Relaxed structures: C2/c BeP2(110) on I-42d CuInTe2(110)

2 cells of BeP2(110) on 2 of CuInTe2(110), with [001] along [1-11]; the film is strained by +4.2% and −4.2% in the plane and +0.5% along its normal. The learned potential PET-MAD placed the film on the substrate, for up to three pairs of terminations. DFT then relaxed up to 6 Å on each side of the interface, with the rest of the substrate held and the rest of the film rigid, and the same atoms of each slab alone.

The interface (64 Be, 22 Cu, 22 In, 128 P and 44 Te atoms), relaxed in r2SCAN+rVV10:
280
Lattice="7.5997 0 0 2.5454 14.3344 0 0 0 64" pbc="T T F"
Te 2.293 6.181 6.665
Te 7.366 13.348 6.665
Te 7.584 2.795 6.775
Te 5.057 9.963 6.775
In 7.072 0.182 7.599
Cu 2.158 3.858 7.585
In 4.545 7.349 7.599
Cu 7.23 11.025 7.585
Cu 1.48 7.069 8.929
Cu 6.552 14.236 8.929
Te 3.759 2.514 8.993
Te 8.832 9.681 8.993
In 6.33 3.646 9.124
In 3.803 10.814 9.124
Te 6.535 6.421 9.293
Te 4.008 13.589 9.293
Te 2.629 6.36 11.144
Te 7.701 13.527 11.144
In 2.54 3.551 11.299
Cu 5.075 7.165 11.28
In 7.613 10.718 11.299
Cu 2.548 14.332 11.28
Te 7.515 2.565 11.447
Te 4.988 9.732 11.447
Te 6.252 6.149 13.342
Te 3.724 13.316 13.342
In 3.8 0 13.492
Cu 6.336 3.584 13.492
In 1.273 7.167 13.492
Cu 3.809 10.751 13.492
Te 3.889 2.81 13.643
Te 8.961 9.977 13.643
Te 7.689 2.81 15.537
Te 5.162 9.977 15.537
In 0 0 15.688
Cu 2.536 3.584 15.688
In 5.072 7.167 15.688
Cu 7.609 10.751 15.688
Te 2.452 6.149 15.838
Te 7.524 13.316 15.838
Te 3.715 2.565 17.733
Te 8.788 9.732 17.733
Cu 3.8 0 17.883
In 6.336 3.584 17.883
Cu 1.273 7.167 17.883
In 3.809 10.751 17.883
Te 6.425 6.394 18.033
Te 3.898 13.561 18.033
Te 2.625 6.394 19.928
Te 7.698 13.561 19.928
Cu 0 0 20.078
In 2.536 3.584 20.078
Cu 5.072 7.167 20.078
In 7.609 10.751 20.078
Te 7.515 2.565 20.228
Te 4.988 9.732 20.228
Te 6.252 6.149 22.123
Te 3.724 13.316 22.123
In 3.8 0 22.273
Cu 6.336 3.584 22.273
In 1.273 7.167 22.273
Cu 3.809 10.751 22.273
Te 3.889 2.81 22.423
Te 8.961 9.977 22.423
In 7.491 0.081 24.343
Te 7.74 2.865 24.272
Te 5.075 9.896 24.32
Cu 7.535 10.739 24.392
Cu 2.597 3.658 24.496
In 5.196 7.109 24.524
Te 2.528 6.228 24.669
Te 7.471 13.313 24.678
Te 3.867 13.226 26.417
Te 3.708 2.581 26.541
In 3.395 10.457 26.532
In 6.287 3.574 26.6
Te 8.326 9.805 26.613
Te 6.748 6.375 26.791
Cu 1.606 7.289 26.855
Cu 6.289 14.207 26.852
Te 0.364 2.006 28.24
In 6.746 11.843 28.226
Cu 5.273 7.625 28.365
Cu 2.451 13.713 28.417
Te 3.091 6.544 28.86
Te 4.696 9.985 29.006
In 3.357 3.65 29.268
Te 3.456 0.187 29.452
P 7.658 5.645 30.117
P 8.484 9.299 30.086
P 9.141 12.97 30.29
P 6.805 2.193 30.407
P 5.986 4.228 30.504
P 7.689 11.316 30.535
Be 7.098 7.722 30.633
Be 5.501 0.474 30.688
Be 2.939 6.885 31.391
Be 3.774 10.424 31.43
Be 2.384 3.336 31.525
Be 4.429 14.13 31.465
P 0.994 1.792 31.697
P 1.575 5.311 31.713
P 2.327 8.919 31.667
P 3.135 12.475 31.665
P 6.144 7.959 32.496
Be 6.854 11.567 32.507
Be 5.48 4.388 32.556
P 4.883 0.83 32.665
P 4.592 6.416 32.774
P 5.37 10.023 32.797
P 3.999 2.866 32.865
P 5.931 13.602 32.881
P 9.154 9.115 33.726
P 2.3 12.715 33.727
P 7.863 1.969 33.765
P 8.507 5.562 33.78
Be 6.415 0.416 34.024
P 6.988 4.004 33.988
Be 7.63 7.593 33.986
P 8.339 11.18 33.96
P 3.26 3.035 34.918
P 3.872 6.67 34.866
P 4.576 10.19 34.858
P 5.141 13.833 34.919
Be 1.85 1.532 35.177
Be 2.513 5.066 35.156
Be 3.13 8.702 35.15
Be 3.818 12.207 35.166
P 5.706 0.586 36.005
Be 6.36 4.178 35.986
P 6.979 7.753 36.005
Be 7.632 11.346 35.986
P 4.88 2.651 36.342
P 5.464 6.218 36.346
P 6.152 9.818 36.342
P 6.737 13.385 36.346
P 1.026 1.747 37.162
P 1.712 5.348 37.159
P 2.299 8.914 37.162
P 2.984 12.515 37.159
Be 7.144 0.218 37.517
P 7.797 3.81 37.5
Be 8.417 7.385 37.517
P 9.07 10.978 37.5
Be 4.039 2.844 38.343
Be 5.312 10.011 38.343
Be 4.63 6.499 38.351
Be 5.903 13.667 38.351
P 2.606 1.352 38.622
P 3.292 4.875 38.611
P 3.879 8.519 38.622
P 4.565 12.042 38.611
P 6.456 0.401 39.514
Be 7.094 4.007 39.498
P 7.728 7.568 39.514
Be 8.366 11.174 39.498
P 5.614 2.46 39.767
P 6.199 6.032 39.773
P 6.886 9.627 39.767
P 7.472 13.199 39.773
P 1.829 1.555 40.663
P 2.513 5.151 40.659
P 3.101 8.722 40.663
P 3.786 12.318 40.659
Be 0.347 0.011 40.936
P 0.985 3.614 40.919
Be 1.62 7.178 40.936
P 2.258 10.782 40.919
P 4.835 2.659 41.806
P 5.418 6.306 41.82
P 6.107 9.826 41.806
P 6.691 13.473 41.82
Be 3.399 1.169 42.089
Be 4.082 4.679 42.081
Be 4.672 8.336 42.089
Be 5.355 11.846 42.081
P 7.239 0.209 42.932
Be 7.893 3.802 42.913
P 8.512 7.377 42.932
Be 9.166 10.969 42.913
P 6.413 2.274 43.269
P 6.997 5.841 43.273
P 7.686 9.441 43.269
P 8.27 13.008 43.273
P 2.559 1.37 44.089
P 3.245 4.971 44.086
P 3.832 8.537 44.089
P 4.517 12.138 44.086
P 1.73 3.433 44.427
Be 2.35 7.008 44.444
P 3.003 10.601 44.427
Be 3.623 14.175 44.444
Be 5.572 2.467 45.27
Be 6.163 6.123 45.278
Be 6.845 9.634 45.27
Be 7.436 13.29 45.278
P 4.139 0.975 45.549
P 4.825 4.498 45.538
P 5.412 8.142 45.549
P 6.098 11.666 45.538
P 0.389 0.024 46.441
Be 1.027 3.63 46.425
P 1.662 7.191 46.441
Be 2.3 10.797 46.425
P 7.147 2.083 46.694
P 7.733 5.655 46.7
P 8.419 9.251 46.694
P 9.005 12.822 46.7
P 3.362 1.178 47.59
P 4.046 4.774 47.587
P 4.634 8.345 47.59
P 5.319 11.941 47.587
P 2.518 3.238 47.847
P 3.791 10.405 47.847
Be 3.153 6.801 47.863
Be 4.426 13.968 47.863
P 6.368 2.282 48.734
P 6.951 5.929 48.747
P 7.64 9.449 48.734
P 8.224 13.096 48.747
Be 4.932 0.792 49.016
Be 5.615 4.302 49.008
Be 6.205 7.959 49.016
Be 6.888 11.47 49.008
Be 1.826 3.425 49.84
Be 3.099 10.592 49.84
P 2.446 7 49.859
P 3.718 14.167 49.859
P 0.346 1.897 50.196
P 8.531 5.464 50.201
P 1.619 9.064 50.196
P 9.803 12.631 50.201
P 4.092 0.994 51.016
P 4.778 4.594 51.013
P 5.365 8.161 51.016
P 6.051 11.761 51.013
P 3.264 3.057 51.354
Be 3.884 6.631 51.371
P 4.536 10.224 51.354
Be 5.156 13.798 51.371
Be 7.131 2.104 52.205
Be 7.719 5.75 52.206
Be 8.403 9.271 52.205
Be 8.992 12.917 52.206
P 5.691 0.608 52.452
P 6.37 4.133 52.453
P 6.963 7.776 52.452
P 7.642 11.3 52.453
Be 2.616 3.211 53.387
P 3.245 6.791 53.395
Be 3.888 10.378 53.387
P 4.518 13.958 53.395
P 1.704 5.251 53.617
P 2.977 12.419 53.617
P 1.102 1.661 53.656
P 2.375 8.828 53.656
P 4.946 0.768 54.512
P 5.635 4.404 54.522
P 6.219 7.935 54.512
P 6.908 11.571 54.522
P 4.15 2.83 54.848
P 5.423 9.997 54.848
Be 4.717 6.432 54.882
Be 5.99 13.599 54.882
Be 6.72 0.329 55.564
Be 7.39 3.863 55.571
Be 7.993 7.496 55.564
Be 8.663 11.03 55.571
P 0.467 1.872 55.81
P 1.042 5.5 55.757
P 1.74 9.04 55.81
P 2.315 12.667 55.757
Be 3.126 3.099 56.679
Be 4.399 10.267 56.679
P 4.191 6.612 56.934
P 5.463 13.779 56.934
P 1.993 1.415 57.341
P 2.59 5.13 57.257
P 3.265 8.582 57.341
P 3.862 12.297 57.257

The strained slab of C2/c BeP2(110) alone (64 Be and 128 P atoms), relaxed in r2SCAN+rVV10:
192
Lattice="7.5997 0 0 2.5454 14.3344 0 0 0 40.32" pbc="T T F"
P 6.988 2.222 6.493
P 8.26 9.389 6.493
P 7.65 5.66 6.558
P 8.923 12.828 6.557
P 6.02 4.187 6.891
P 7.293 11.354 6.891
Be 5.862 0.529 7.164
Be 7.134 7.696 7.164
P 0.903 1.792 8.038
P 2.176 8.959 8.038
P 1.578 5.328 8.075
P 2.85 12.496 8.074
Be 2.263 3.336 8.262
Be 2.853 6.957 8.274
Be 3.536 10.504 8.263
Be 4.125 14.124 8.274
Be 5.553 4.363 8.937
Be 6.826 11.53 8.937
P 4.817 0.811 8.977
P 6.09 7.978 8.978
P 4.037 2.872 9.324
P 4.608 6.396 9.331
P 5.31 10.039 9.324
P 5.88 13.563 9.331
P 7.857 1.959 10.194
P 8.544 5.559 10.226
P 9.13 9.127 10.194
P 9.817 12.726 10.226
P 6.997 4.01 10.444
P 8.27 11.177 10.444
Be 6.343 0.427 10.45
Be 7.616 7.594 10.45
P 3.271 3.023 11.378
P 3.861 6.665 11.39
P 4.544 10.191 11.378
P 5.133 13.832 11.39
Be 1.833 1.533 11.634
Be 2.513 5.05 11.636
Be 3.106 8.7 11.634
Be 3.785 12.218 11.636
P 5.702 0.581 12.482
Be 6.355 4.173 12.463
P 6.974 7.748 12.482
Be 7.628 11.34 12.463
P 4.875 2.645 12.819
P 5.46 6.212 12.824
P 6.148 9.812 12.819
P 6.733 13.379 12.824
P 1.021 1.742 13.639
P 1.707 5.342 13.636
P 2.294 8.909 13.639
P 2.98 12.509 13.636
Be 7.14 0.212 13.994
P 7.793 3.805 13.977
Be 8.413 7.379 13.994
P 9.065 10.972 13.977
Be 4.035 2.838 14.82
Be 4.626 6.494 14.828
Be 5.308 10.005 14.82
Be 5.899 13.661 14.828
P 2.602 1.346 15.1
P 3.288 4.87 15.088
P 3.874 8.513 15.1
P 4.561 12.037 15.088
P 6.451 0.395 15.991
Be 7.089 4.001 15.975
P 7.724 7.562 15.991
Be 8.362 11.168 15.975
P 5.609 2.455 16.244
P 6.882 9.622 16.244
P 6.195 6.027 16.25
P 7.468 13.194 16.25
P 1.824 1.549 17.14
P 2.509 5.145 17.137
P 3.097 8.716 17.14
P 3.781 12.312 17.137
Be 0.343 0.005 17.413
P 0.981 3.609 17.397
Be 1.616 7.172 17.413
P 2.254 10.776 17.397
P 4.83 2.653 18.284
P 5.414 6.3 18.297
P 6.103 9.82 18.284
P 6.687 13.467 18.297
Be 3.395 1.163 18.566
Be 4.078 4.673 18.558
Be 4.667 8.33 18.566
Be 5.35 11.841 18.558
P 7.235 0.204 19.409
Be 7.889 3.796 19.39
P 8.508 7.371 19.409
Be 9.161 10.963 19.39
P 6.409 2.268 19.746
P 7.681 9.435 19.746
P 6.993 5.835 19.751
P 8.266 13.002 19.751
P 2.555 1.365 20.567
P 3.24 4.965 20.564
P 3.827 8.532 20.567
P 4.513 12.133 20.564
P 1.726 3.428 20.904
Be 2.346 7.002 20.922
P 2.999 10.595 20.904
Be 3.619 14.17 20.922
Be 5.568 2.462 21.747
Be 6.841 9.629 21.747
Be 6.159 6.117 21.755
Be 7.432 13.284 21.755
P 4.135 0.969 22.027
P 4.821 4.493 22.016
P 5.407 8.136 22.027
P 6.094 11.66 22.016
P 0.385 0.018 22.918
Be 1.023 3.624 22.902
P 1.658 7.185 22.918
Be 2.295 10.791 22.902
P 7.143 2.078 23.171
P 7.728 5.65 23.178
P 8.415 9.245 23.171
P 9.001 12.817 23.178
P 3.357 1.172 24.067
P 4.042 4.768 24.064
P 4.63 8.34 24.067
P 5.315 11.935 24.064
P 2.514 3.232 24.324
Be 3.149 6.795 24.34
P 3.787 10.399 24.324
Be 4.422 13.962 24.34
P 6.363 2.276 25.211
P 6.947 5.923 25.224
P 7.636 9.443 25.211
P 8.22 13.09 25.224
Be 4.928 0.786 25.493
Be 5.611 4.297 25.485
Be 6.201 7.953 25.493
Be 6.883 11.464 25.485
Be 1.822 3.419 26.317
P 2.441 6.994 26.336
Be 3.095 10.586 26.317
P 3.714 14.161 26.336
P 0.342 1.891 26.673
P 8.526 5.458 26.678
P 1.615 9.059 26.673
P 9.799 12.626 26.678
P 4.088 0.988 27.494
P 4.774 4.589 27.491
P 5.361 8.155 27.494
P 6.046 11.756 27.491
P 3.259 3.051 27.831
Be 3.879 6.626 27.849
P 4.532 10.218 27.831
Be 5.152 13.793 27.849
Be 7.127 2.098 28.682
Be 7.715 5.744 28.683
Be 8.399 9.265 28.682
Be 8.988 12.911 28.683
P 5.686 0.603 28.93
P 6.365 4.127 28.93
P 6.959 7.77 28.93
P 7.638 11.295 28.93
Be 2.611 3.205 29.865
P 3.241 6.785 29.872
Be 3.884 10.372 29.865
P 4.514 13.953 29.872
P 1.098 1.655 30.133
P 1.7 5.246 30.095
P 2.37 8.822 30.133
P 2.973 12.413 30.095
P 4.942 0.762 30.989
P 5.631 4.399 30.999
P 6.214 7.929 30.989
P 6.904 11.566 30.999
P 4.146 2.825 31.326
P 5.418 9.992 31.326
Be 4.713 6.427 31.36
Be 5.986 13.594 31.36
Be 6.716 0.323 32.041
Be 7.386 3.857 32.048
Be 7.989 7.49 32.041
Be 8.659 11.024 32.048
P 1.038 5.494 32.235
P 2.31 12.662 32.235
P 0.463 1.867 32.288
P 1.736 9.034 32.288
Be 3.122 3.094 33.156
Be 4.395 10.261 33.156
P 4.186 6.606 33.411
P 5.459 13.774 33.411
P 2.586 5.125 33.734
P 3.858 12.292 33.734
P 1.988 1.41 33.818
P 3.261 8.577 33.818
